Relaxed surfaces of V5Nb2MnB4Si (P4cc)

Miller indices refer to the conventional cell with roughly a = 5.8 Å, c = 17.3 Å. A slab's termination, or an adsorbate's site, needn't be the most stable one. Unless it was free, the lattice is the bulk crystal's, which may come from another functional.

A (001) slab (16 B, 4 Mn, 8 Nb, 4 Si and 20 V atoms, net moment 2.4 μB), relaxed in r2SCAN with the first 22 atoms held:
52
Lattice="5.8092 0 0 0 5.8092 0 0 0 30.5874" pbc="T T F"
Mn 0 0 12.881
B 2.241 0.662 12.975
B 5.147 2.241 12.975
V 2.905 2.905 12.997
B 0.662 3.568 12.975
B 3.568 5.147 12.975
Nb 3.942 0.983 14.599
Nb 0.983 1.867 14.599
Nb 4.826 3.942 14.599
Nb 1.867 4.826 14.599
Si 2.905 2.905 15.988
Si 0 0 16.103
V 1.933 0.993 17.181
V 4.816 1.933 17.181
V 0.993 3.877 17.181
V 3.877 4.816 17.181
Mn 0 0 18.626
B 3.571 0.654 18.621
B 0.654 2.238 18.621
V 2.905 2.905 18.618
B 5.156 3.571 18.621
B 2.238 5.156 18.621
Si 2.905 2.905 7.404
Si 0 0 7.457
V 3.946 1.057 8.607
V 1.057 1.863 8.607
V 4.752 3.946 8.607
V 1.863 4.752 8.607
B 2.258 0.637 10.001
B 5.172 2.258 10.001
V 2.905 2.905 10.048
B 0.637 3.551 10.001
B 3.551 5.172 10.001
Mn 0 0 10.055
V 3.935 1.033 11.513
V 1.033 1.874 11.513
V 4.776 3.935 11.513
V 1.874 4.776 11.513
V 1.878 1.032 20.11
V 4.778 1.878 20.11
V 1.032 3.931 20.11
V 3.931 4.778 20.11
Mn 0 0 21.507
B 3.557 0.643 21.58
B 0.643 2.252 21.58
V 2.905 2.905 21.62
B 5.167 3.557 21.58
B 2.252 5.167 21.58
Nb 1.85 1.023 23.165
Nb 4.786 1.85 23.165
Nb 1.023 3.959 23.165
Nb 3.959 4.786 23.165
